Relaxed structures from a DFT study of a neutral C atom on As's site in clean GaAs(111)A-2×2

They can include metastable forms and reference structures, such as a clean host or a free molecule. Learned potentials proposed many of the starting structures, and made any amorphous part.

A slab (As59CGa57H9, net moment 1 μB), relaxed in r2SCAN+rVV10 with the first 33 atoms held:
126
Lattice="13.834 0 0 6.917 11.9806 0 0 0 27.5" pbc="T T F"
H 11.528 0 6
H 1.153 1.997 6
H 8.07 1.997 6
H 4.611 3.994 6
H 8.07 5.99 6
H 14.987 5.99 6
H 11.528 7.987 6
H 8.07 9.984 6
H 14.987 9.984 6
As 4.611 0 7.53
As 11.528 0 7.53
As 1.153 1.997 7.53
As 8.07 1.997 7.53
As 4.611 3.994 7.53
As 11.528 3.994 7.53
As 8.07 5.99 7.53
As 14.987 5.99 7.53
As 4.611 7.987 7.53
As 11.528 7.987 7.53
As 8.07 9.984 7.53
As 14.987 9.984 7.53
Ga 0 0 8.345
Ga 6.917 0 8.345
Ga 3.458 1.997 8.345
Ga 10.375 1.997 8.345
Ga 6.917 3.994 8.345
Ga 13.834 3.994 8.345
Ga 3.459 5.99 8.345
Ga 10.376 5.99 8.345
Ga 6.917 7.987 8.345
Ga 13.834 7.987 8.345
Ga 10.376 9.984 8.345
Ga 17.293 9.984 8.345
As 0 0 10.774
As 3.43 2.04 10.791
As 10.352 1.95 10.791
As 6.917 3.994 10.771
As 13.883 3.994 10.794
As 17.264 5.946 10.791
As 10.352 6.037 10.791
As 6.97 7.99 10.791
As 13.834 7.987 10.774
As 10.351 9.942 10.794
As 17.268 10.026 10.793
As 13.886 11.978 10.791
Ga 2.327 0 11.575
Ga 5.752 1.975 11.561
Ga 12.671 2.015 11.575
Ga 9.248 3.993 11.561
Ga 5.752 6.012 11.561
Ga 12.671 5.972 11.575
Ga 16.161 7.986 11.574
Ga 5.754 9.965 11.574
Ga 12.671 10.002 11.575
Ga 16.138 3.993 11.705
Ga 9.224 7.989 11.705
Ga 16.141 11.978 11.705
As 2.305 0 14.032
As 5.761 1.991 14.012
As 12.682 1.996 14.032
As 9.229 3.993 14.012
As 5.761 5.995 14.012
As 12.682 5.99 14.032
As 16.14 7.987 14.032
As 5.764 9.984 14.032
As 12.681 9.983 14.032
As 9.223 0 14.121
As 2.307 3.993 14.122
As 9.223 7.986 14.121
Ga 8.059 2.016 14.845
Ga 4.635 3.993 14.846
Ga 8.059 5.97 14.846
Ga 4.612 -0.001 14.867
Ga 11.542 -0.001 14.875
Ga 1.147 1.985 14.877
Ga 11.529 3.993 14.867
Ga 14.98 6.002 14.876
Ga 4.612 7.986 14.867
Ga 11.542 7.986 14.877
Ga 8.063 9.995 14.876
Ga 14.981 9.971 14.875
As 4.617 0.005 17.316
As 11.527 0.001 17.32
As 1.157 1.998 17.322
As 8.056 2.02 17.277
As 4.64 3.993 17.279
As 11.521 3.991 17.316
As 8.056 5.966 17.278
As 14.99 5.991 17.32
As 4.617 7.978 17.317
As 11.526 7.984 17.322
As 8.068 9.982 17.32
As 14.986 9.985 17.319
Ga 0 0 18.132
Ga 13.833 7.987 18.133
Ga 6.942 0.025 18.161
Ga 3.472 2.029 18.161
Ga 10.342 1.988 18.161
Ga 6.918 3.992 18.205
Ga 13.833 3.994 18.176
Ga 3.469 5.956 18.162
Ga 10.341 5.995 18.161
Ga 6.941 7.961 18.162
Ga 10.376 9.985 18.176
Ga 17.294 9.981 18.174
C 6.921 3.987 20.275
As 0.003 0.002 20.634
As 7.207 0.148 20.626
As 10.103 1.82 20.626
As 3.463 2.315 20.627
Ga 5.929 2.264 20.582
Ga 8.909 3.985 20.582
As 3.451 5.662 20.626
Ga 5.925 5.712 20.584
As 10.098 6.146 20.627
As 7.206 7.83 20.626
As 13.832 7.986 20.633
Ga 2.539 0.081 20.721
Ga 12.496 2.16 20.72
As 14.068 3.996 20.666
Ga 12.495 5.83 20.722
Ga 16.369 7.901 20.722
Ga 5.724 9.743 20.721
As 10.257 9.782 20.666
Ga 12.633 10.226 20.721
As 17.18 10.179 20.665

A slab (As59CGa57H9, net moment 1 μB), relaxed in r2SCAN+rVV10 with the first 33 atoms held:
126
Lattice="13.834 0 0 6.917 11.9806 0 0 0 27.5" pbc="T T F"
H 11.528 0 6
H 1.153 1.997 6
H 8.07 1.997 6
H 4.611 3.994 6
H 8.07 5.99 6
H 14.987 5.99 6
H 11.528 7.987 6
H 8.07 9.984 6
H 14.987 9.984 6
As 4.611 0 7.53
As 11.528 0 7.53
As 1.153 1.997 7.53
As 8.07 1.997 7.53
As 4.611 3.994 7.53
As 11.528 3.994 7.53
As 8.07 5.99 7.53
As 14.987 5.99 7.53
As 4.611 7.987 7.53
As 11.528 7.987 7.53
As 8.07 9.984 7.53
As 14.987 9.984 7.53
Ga 0 0 8.345
Ga 6.917 0 8.345
Ga 3.458 1.997 8.345
Ga 10.375 1.997 8.345
Ga 6.917 3.994 8.345
Ga 13.834 3.994 8.345
Ga 3.459 5.99 8.345
Ga 10.376 5.99 8.345
Ga 6.917 7.987 8.345
Ga 13.834 7.987 8.345
Ga 10.376 9.984 8.345
Ga 17.293 9.984 8.345
As 0.001 -0.001 10.773
As 6.966 0.001 10.792
As 3.434 2.04 10.793
As 10.35 1.953 10.791
As 6.915 3.994 10.773
As 13.885 3.994 10.792
As 3.432 5.946 10.793
As 10.35 6.034 10.792
As 6.967 7.988 10.794
As 13.836 7.992 10.771
As 10.349 9.939 10.793
As 17.268 10.027 10.792
Ga 2.328 -0.001 11.572
Ga 5.754 1.978 11.575
Ga 12.671 2.014 11.567
Ga 9.242 3.993 11.567
Ga 5.752 6.01 11.572
Ga 12.674 5.977 11.562
Ga 16.163 7.986 11.572
Ga 5.753 9.966 11.575
Ga 12.669 10.004 11.572
Ga 2.306 3.992 11.704
Ga 9.222 7.986 11.704
Ga 16.139 11.979 11.699
As 5.768 1.997 14.032
As 12.68 1.997 14.02
As 9.223 3.993 14.02
As 5.762 5.991 14.029
As 12.688 6.002 14.014
As 16.142 7.986 14.029
As 12.678 9.985 14.029
As 19.595 9.988 14.032
As 9.224 11.979 14.029
As 2.306 3.991 14.121
As 9.22 7.986 14.121
As 16.138 11.978 14.114
Ga 11.536 4.006 14.831
Ga 4.612 0.001 14.867
Ga 11.537 0.006 14.869
Ga 1.143 1.981 14.866
Ga 8.07 2.007 14.869
Ga 4.626 3.992 14.87
Ga 8.061 5.974 14.866
Ga 14.982 6.001 14.869
Ga 4.613 7.988 14.867
Ga 11.54 7.988 14.869
Ga 8.061 9.997 14.87
Ga 14.978 9.969 14.865
As 4.609 0 17.319
As 11.512 0.007 17.312
As 8.084 1.984 17.311
As 14.978 1.99 17.308
As 4.612 3.989 17.314
As 11.534 4.003 17.264
As 8.068 5.978 17.308
As 14.988 5.983 17.314
As 4.612 7.986 17.319
As 11.521 7.985 17.314
As 8.065 9.982 17.314
As 14.982 9.976 17.307
Ga 6.922 3.973 18.112
Ga 13.83 7.979 18.114
Ga 20.732 11.975 18.114
Ga 3.445 2.001 18.169
Ga 10.383 2.011 18.19
Ga 13.83 3.989 18.16
Ga 3.458 5.98 18.172
Ga 10.374 5.984 18.16
Ga 6.929 7.977 18.168
Ga 10.367 9.978 18.172
Ga 17.284 9.99 18.164
Ga 13.844 11.975 18.165
C 10.553 2.306 20.152
As 13.743 0.006 20.618
Ga 12.419 2.133 20.613
Ga 9.468 3.833 20.614
As 6.963 3.92 20.616
As 14.047 3.921 20.648
As 10.207 6.135 20.648
As 13.822 7.97 20.614
Ga 2.421 0.021 20.721
As 7.216 -0.001 20.651
Ga 5.656 1.806 20.704
As 3.303 2.251 20.656
As 3.337 5.745 20.66
Ga 12.578 5.808 20.695
Ga 5.722 6.103 20.717
As 7.217 7.979 20.655
Ga 16.317 7.994 20.715
Ga 5.656 9.794 20.704
As 10.218 9.757 20.658
Ga 12.594 10.14 20.713
As 17.144 10.244 20.651

A slab (As59CGa57H9, net moment 0.2 μB), relaxed in r2SCAN+rVV10 with the first 33 atoms held:
126
Lattice="13.834 0 0 6.917 11.9806 0 0 0 27.5" pbc="T T F"
H 11.528 0 6
H 1.153 1.997 6
H 8.07 1.997 6
H 4.611 3.994 6
H 8.07 5.99 6
H 14.987 5.99 6
H 11.528 7.987 6
H 8.07 9.984 6
H 14.987 9.984 6
As 4.611 0 7.53
As 11.528 0 7.53
As 1.153 1.997 7.53
As 8.07 1.997 7.53
As 4.611 3.994 7.53
As 11.528 3.994 7.53
As 8.07 5.99 7.53
As 14.987 5.99 7.53
As 4.611 7.987 7.53
As 11.528 7.987 7.53
As 8.07 9.984 7.53
As 14.987 9.984 7.53
Ga 0 0 8.345
Ga 6.917 0 8.345
Ga 3.458 1.997 8.345
Ga 10.375 1.997 8.345
Ga 6.917 3.994 8.345
Ga 13.834 3.994 8.345
Ga 3.459 5.99 8.345
Ga 10.376 5.99 8.345
Ga 6.917 7.987 8.345
Ga 13.834 7.987 8.345
Ga 10.376 9.984 8.345
Ga 17.293 9.984 8.345
As 0.001 0.001 10.767
As 6.968 0.001 10.788
As 3.46 2.035 10.799
As 10.349 1.954 10.788
As 6.918 3.991 10.771
As 13.883 3.99 10.784
As 3.436 5.948 10.785
As 10.342 6.008 10.799
As 6.965 7.986 10.785
As 13.833 7.987 10.767
As 10.354 9.94 10.785
As 17.259 10.042 10.798
Ga 2.329 0.001 11.561
Ga 5.784 1.978 11.613
Ga 12.668 2.014 11.569
Ga 9.228 3.967 11.613
Ga 5.756 6.005 11.568
Ga 12.668 5.97 11.561
Ga 16.163 7.989 11.562
Ga 12.674 10.004 11.569
Ga 19.584 9.965 11.562
Ga 9.21 0.022 11.73
Ga 2.309 3.988 11.683
Ga 9.225 7.982 11.683
As 12.666 1.994 14.015
As 5.774 5.973 14.014
As 12.682 5.987 14.009
As 16.145 7.983 14.011
As 5.765 9.977 14.011
As 12.691 9.995 14.015
As 9.225 11.978 14.009
As 9.193 0.05 14.15
As 5.839 1.991 14.072
As 9.19 3.926 14.072
As 2.307 3.987 14.093
As 9.227 7.983 14.093
Ga 4.613 0.024 14.842
Ga 14.968 1.983 14.833
Ga 4.626 3.966 14.841
Ga 11.507 4.004 14.843
Ga 8.087 5.964 14.841
Ga 14.981 5.998 14.843
Ga 4.62 7.971 14.835
Ga 11.55 7.996 14.833
Ga 8.066 9.993 14.842
Ga 15.003 9.981 14.846
Ga 18.439 11.966 14.846
Ga 8.07 1.996 15.23
As 4.702 0.036 17.278
As 11.456 0.051 17.275
C 8.07 1.996 17.252
As 14.982 1.992 17.271
As 4.7 3.947 17.269
As 11.452 3.933 17.279
As 8.065 5.89 17.268
As 14.987 5.987 17.282
As 4.622 7.968 17.282
As 11.534 7.99 17.271
As 8.073 9.982 17.282
As 14.979 10.072 17.275
Ga 7.108 3.664 17.906
Ga 7.121 0.337 17.969
Ga 9.982 1.989 17.969
Ga 13.782 0.011 18.067
Ga 3.462 2.004 18.106
Ga 13.788 3.979 18.117
Ga 3.489 5.933 18.12
Ga 10.367 5.991 18.106
Ga 6.952 7.932 18.12
Ga 13.85 8.038 18.066
Ga 10.411 10.017 18.117
Ga 17.287 9.994 18.101
As 6.938 3.957 20.434
As 7.251 0.045 20.497
As 10.17 1.729 20.497
Ga 5.698 1.847 20.645
Ga 12.525 2.145 20.582
As 3.33 2.231 20.602
Ga 9.384 3.975 20.648
As 14.091 3.963 20.601
As 3.336 5.716 20.606
Ga 5.699 6.104 20.606
As 10.237 6.218 20.601
As 7.218 7.956 20.606
As 13.843 7.997 20.568
As 10.275 9.746 20.601
Ga 12.631 10.193 20.582
As 17.168 10.201 20.598
As 20.739 11.978 20.567
Ga 12.601 5.848 20.659
Ga 16.321 7.964 20.657
Ga 5.695 9.816 20.657
Ga 9.388 11.979 20.653

A slab (As59CGa57H9, net moment 0.2 μB), relaxed in r2SCAN+rVV10 with the first 33 atoms held:
126
Lattice="13.834 0 0 6.917 11.9806 0 0 0 27.5" pbc="T T F"
H 11.528 0 6
H 1.153 1.997 6
H 8.07 1.997 6
H 4.611 3.994 6
H 8.07 5.99 6
H 14.987 5.99 6
H 11.528 7.987 6
H 8.07 9.984 6
H 14.987 9.984 6
As 4.611 0 7.53
As 11.528 0 7.53
As 1.153 1.997 7.53
As 8.07 1.997 7.53
As 4.611 3.994 7.53
As 11.528 3.994 7.53
As 8.07 5.99 7.53
As 14.987 5.99 7.53
As 4.611 7.987 7.53
As 11.528 7.987 7.53
As 8.07 9.984 7.53
As 14.987 9.984 7.53
Ga 0 0 8.345
Ga 6.917 0 8.345
Ga 3.458 1.997 8.345
Ga 10.375 1.997 8.345
Ga 6.917 3.994 8.345
Ga 13.834 3.994 8.345
Ga 3.459 5.99 8.345
Ga 10.376 5.99 8.345
Ga 6.917 7.987 8.345
Ga 13.834 7.987 8.345
Ga 10.376 9.984 8.345
Ga 17.293 9.984 8.345
As 6.966 -0.001 10.784
As 13.825 0.016 10.78
As 3.436 2.036 10.784
As 10.353 1.957 10.788
As 6.936 3.993 10.78
As 13.88 3.993 10.788
As 3.435 5.947 10.784
As 10.355 6.026 10.787
As 6.966 7.986 10.784
As 13.825 7.97 10.78
As 10.351 9.941 10.784
As 17.269 10.023 10.783
Ga 5.756 1.981 11.563
Ga 12.658 2.037 11.609
Ga 9.269 3.992 11.609
Ga 12.659 5.949 11.609
Ga 5.755 6.005 11.563
Ga 16.158 7.986 11.563
Ga 5.757 9.967 11.563
Ga 12.673 9.999 11.563
Ga 9.241 11.979 11.563
Ga 9.225 0.001 11.689
Ga 2.304 3.992 11.689
Ga 9.225 7.983 11.689
As 5.761 1.993 14.011
As 5.762 5.987 14.011
As 16.145 7.988 14.011
As 5.769 9.975 14.011
As 12.685 9.984 14.011
As 9.228 11.972 14.011
As 9.233 0.01 14.097
As 12.651 2.049 14.068
As 9.291 3.989 14.068
As 16.126 3.989 14.097
As 12.65 5.929 14.068
As 9.234 7.968 14.097
Ga 11.564 0.006 14.841
Ga 8.061 2.029 14.84
Ga 14.964 1.969 14.842
Ga 4.61 3.991 14.836
Ga 8.062 5.953 14.841
Ga 14.964 6.014 14.84
Ga 11.565 7.975 14.841
Ga 8.073 9.979 14.835
Ga 14.99 9.983 14.837
Ga 4.613 7.984 14.855
Ga 11.531 11.978 14.855
Ga 11.53 3.99 15.209
C 11.532 3.986 17.233
As 11.52 0.086 17.269
As 8.158 2.033 17.267
As 14.917 2.047 17.269
As 4.604 3.988 17.277
As 8.158 5.946 17.268
As 14.912 5.932 17.267
As 11.522 7.889 17.269
As 4.614 7.978 17.306
As 8.077 9.971 17.274
As 14.995 9.987 17.277
As 11.535 11.974 17.305
Ga 10.57 2.332 17.939
Ga 13.446 3.993 17.939
Ga 10.572 5.65 17.942
Ga 13.831 0.006 18.045
Ga 6.927 3.993 18.048
Ga 13.829 7.978 18.048
Ga 6.976 0.041 18.131
Ga 3.399 2.018 18.129
Ga 17.228 5.959 18.131
Ga 6.972 7.942 18.127
Ga 10.386 9.914 18.127
Ga 17.304 10.046 18.13
As 10.255 1.76 20.413
As 14.1 3.98 20.412
As 10.265 6.182 20.425
As 3.317 2.22 20.623
Ga 12.585 2.164 20.633
As 6.922 3.987 20.558
Ga 9.404 3.975 20.643
As 3.313 5.73 20.622
Ga 12.606 5.825 20.643
As 7.22 7.963 20.618
As 13.838 7.98 20.558
As 10.245 9.71 20.619
As 17.171 10.218 20.622
As 6.921 11.976 20.555
As 14.133 11.978 20.622
Ga 5.685 1.846 20.666
Ga 5.671 6.141 20.667
Ga 16.31 7.981 20.67
Ga 5.701 9.826 20.666
Ga 12.598 10.14 20.664
Ga 9.393 11.957 20.664

A slab (As59CGa57H9, net moment 0.2 μB), relaxed in r2SCAN+rVV10 with the first 33 atoms held:
126
Lattice="13.834 0 0 6.917 11.9806 0 0 0 27.5" pbc="T T F"
H 11.528 0 6
H 1.153 1.997 6
H 8.07 1.997 6
H 4.611 3.994 6
H 8.07 5.99 6
H 14.987 5.99 6
H 11.528 7.987 6
H 8.07 9.984 6
H 14.987 9.984 6
As 4.611 0 7.53
As 11.528 0 7.53
As 1.153 1.997 7.53
As 8.07 1.997 7.53
As 4.611 3.994 7.53
As 11.528 3.994 7.53
As 8.07 5.99 7.53
As 14.987 5.99 7.53
As 4.611 7.987 7.53
As 11.528 7.987 7.53
As 8.07 9.984 7.53
As 14.987 9.984 7.53
Ga 0 0 8.345
Ga 6.917 0 8.345
Ga 3.458 1.997 8.345
Ga 10.375 1.997 8.345
Ga 6.917 3.994 8.345
Ga 13.834 3.994 8.345
Ga 3.459 5.99 8.345
Ga 10.376 5.99 8.345
Ga 6.917 7.987 8.345
Ga 13.834 7.987 8.345
Ga 10.376 9.984 8.345
Ga 17.293 9.984 8.345
As 6.969 0.013 10.778
As 13.828 0 10.762
As 3.439 2.034 10.777
As 10.32 2.019 10.809
As 6.977 3.993 10.789
As 13.857 3.993 10.779
As 3.438 5.948 10.778
As 10.322 5.963 10.808
As 6.968 7.972 10.778
As 13.829 7.986 10.762
As 10.355 9.943 10.778
As 17.272 10.021 10.777
Ga 2.322 -0.001 11.548
Ga 16.157 7.984 11.549
Ga 5.761 9.953 11.545
Ga 12.679 10.013 11.545
Ga 5.762 2.008 11.553
Ga 12.642 2.004 11.557
Ga 5.761 5.977 11.554
Ga 12.643 5.982 11.556
Ga 9.246 0.018 11.661
Ga 16.124 3.991 11.654
Ga 9.245 7.965 11.66
Ga 9.236 3.991 11.924
As 5.856 2.033 13.993
As 12.601 2.051 13.997
C 9.223 3.99 13.966
As 5.856 5.947 13.993
As 12.601 5.929 13.995
As 16.142 7.983 13.992
As 5.77 9.97 13.991
As 12.687 9.991 13.991
As 9.226 11.977 13.992
As 9.214 0.096 14.069
As 16.131 3.989 14.065
As 9.215 7.883 14.066
Ga 8.26 2.335 14.663
Ga 11.141 3.991 14.669
Ga 8.26 5.647 14.664
Ga 4.649 0.041 14.8
Ga 11.535 0.003 14.788
Ga 14.928 1.994 14.796
Ga 4.632 3.99 14.786
Ga 14.927 5.988 14.794
Ga 4.648 7.94 14.8
Ga 11.536 7.978 14.786
Ga 8.086 9.938 14.794
Ga 15.003 10.024 14.796
As 8.097 2.034 17.143
As 8.097 5.943 17.144
As 4.614 0.005 17.246
As 11.523 0.004 17.236
As 14.98 1.992 17.234
As 4.622 3.988 17.234
As 11.472 3.987 17.16
As 14.978 5.986 17.232
As 4.613 7.969 17.246
As 11.523 7.973 17.234
As 8.079 9.97 17.233
As 14.997 9.988 17.234
Ga 6.95 0.041 18.032
Ga 6.941 3.99 18.032
Ga 13.787 3.991 18.025
Ga 6.949 7.941 18.033
Ga 13.829 7.992 18.03
Ga 6.912 11.971 18.031
Ga 3.45 2.014 18.094
Ga 10.354 2.004 18.093
Ga 3.448 5.966 18.094
Ga 10.355 5.976 18.092
Ga 10.38 9.969 18.092
Ga 17.299 9.991 18.093
As 7.229 0.014 20.526
As 6.923 3.988 20.534
As 14.104 3.986 20.514
As 7.229 7.955 20.526
As 13.839 7.989 20.532
As 6.923 11.972 20.532
As 10.228 1.733 20.582
Ga 5.689 1.844 20.619
Ga 12.582 2.147 20.619
As 3.325 2.232 20.586
Ga 9.401 3.981 20.638
As 3.32 5.728 20.583
Ga 12.593 5.84 20.618
Ga 5.679 6.139 20.619
As 10.232 6.225 20.582
Ga 16.319 7.973 20.634
As 10.255 9.733 20.581
Ga 5.705 9.809 20.611
Ga 12.611 10.157 20.608
As 17.177 10.208 20.583
Ga 9.402 11.972 20.627

A slab (As59CGa57H9, net moment 0.5 μB), relaxed in r2SCAN+rVV10 with the first 33 atoms held:
126
Lattice="13.834 0 0 6.917 11.9806 0 0 0 27.5" pbc="T T F"
H 11.528 0 6
H 1.153 1.997 6
H 8.07 1.997 6
H 4.611 3.994 6
H 8.07 5.99 6
H 14.987 5.99 6
H 11.528 7.987 6
H 8.07 9.984 6
H 14.987 9.984 6
As 4.611 0 7.53
As 11.528 0 7.53
As 1.153 1.997 7.53
As 8.07 1.997 7.53
As 4.611 3.994 7.53
As 11.528 3.994 7.53
As 8.07 5.99 7.53
As 14.987 5.99 7.53
As 4.611 7.987 7.53
As 11.528 7.987 7.53
As 8.07 9.984 7.53
As 14.987 9.984 7.53
Ga 0 0 8.345
Ga 6.917 0 8.345
Ga 3.458 1.997 8.345
Ga 10.375 1.997 8.345
Ga 6.917 3.994 8.345
Ga 13.834 3.994 8.345
Ga 3.459 5.99 8.345
Ga 10.376 5.99 8.345
Ga 6.917 7.987 8.345
Ga 13.834 7.987 8.345
Ga 10.376 9.984 8.345
Ga 17.293 9.984 8.345
As 7.03 -0.001 10.807
As 13.819 0 10.763
As 10.32 1.899 10.807
As 3.443 2.029 10.778
As 6.926 3.979 10.763
As 13.874 3.991 10.779
As 3.438 5.956 10.779
As 10.355 6.02 10.778
As 6.957 7.988 10.779
As 13.842 8 10.763
As 10.357 9.948 10.779
As 17.238 10.077 10.806
Ga 2.31 0 11.545
Ga 5.763 5.993 11.545
Ga 12.679 5.986 11.545
Ga 5.766 1.949 11.554
Ga 12.64 2.021 11.555
Ga 9.264 3.968 11.555
Ga 16.18 8.009 11.555
Ga 12.681 10.031 11.554
Ga 19.558 9.96 11.555
Ga 2.306 3.992 11.66
Ga 9.224 7.986 11.66
Ga 16.141 11.979 12.001
As 5.858 1.95 13.995
As 12.599 1.936 13.996
As 9.216 3.889 13.996
As 5.771 5.979 13.992
As 12.687 5.994 13.991
As 16.133 8.084 13.996
As 12.775 10.024 13.996
As 19.518 10.038 13.996
As 9.216 11.978 13.992
C 16.142 11.977 14.021
As 2.307 3.989 14.069
As 9.225 7.984 14.069
Ga 8.263 1.663 14.675
Ga 15.18 10.313 14.675
Ga 18.064 11.978 14.675
Ga 14.925 1.976 14.796
Ga 4.659 3.946 14.794
Ga 11.525 3.984 14.793
Ga 8.087 5.925 14.796
Ga 15.002 6.051 14.795
Ga 11.577 8.029 14.795
Ga 18.442 7.992 14.792
Ga 8.01 10.001 14.795
Ga 11.538 11.979 14.792
As 8.1 1.945 17.154
As 14.981 1.997 17.234
As 4.615 3.979 17.234
As 8.081 5.98 17.234
As 14.996 5.992 17.233
As 11.532 7.992 17.234
As 18.443 7.991 17.25
As 8.063 9.976 17.234
As 15.018 10.027 17.154
As 18.393 11.975 17.154
As 11.526 3.977 17.25
As 11.544 11.974 17.25
Ga 13.786 -0.001 17.973
Ga 6.943 3.949 17.973
Ga 13.86 8.028 17.972
Ga 3.452 1.993 18.093
Ga 10.358 1.962 18.102
Ga 13.839 4 18.093
Ga 3.464 5.98 18.092
Ga 10.383 5.994 18.094
Ga 6.922 7.977 18.092
Ga 10.367 9.982 18.093
Ga 17.276 10.012 18.103
Ga 13.872 11.979 18.102
As 6.927 3.975 20.48
As 13.845 8.001 20.48
As 20.734 11.978 20.48
As 10.235 1.736 20.594
Ga 5.685 1.836 20.627
As 3.32 2.225 20.581
Ga 12.586 2.157 20.632
Ga 9.401 3.981 20.632
As 14.127 3.989 20.58
As 3.323 5.73 20.579
Ga 12.612 5.847 20.62
Ga 5.68 6.136 20.621
As 10.247 6.223 20.581
As 7.211 7.973 20.579
Ga 16.318 7.978 20.632
As 10.231 9.728 20.58
Ga 5.683 9.823 20.631
Ga 12.588 10.146 20.628
As 17.158 10.217 20.596
Ga 9.381 11.97 20.62
As 14.129 11.972 20.593
